Relaxed crystal structures

GaAl3Sb4 (P-43m), relaxed in r2SCAN+rVV10:
{"group": "P-43m", "cell": {"a": 6.146}, "sites": [["Al", "3c", 0, 0.5, 0.5], ["Ga", "1a", 0, 0, 0], ["Sb", "4e", 0.2494, 0.2494, 0.2494]]}
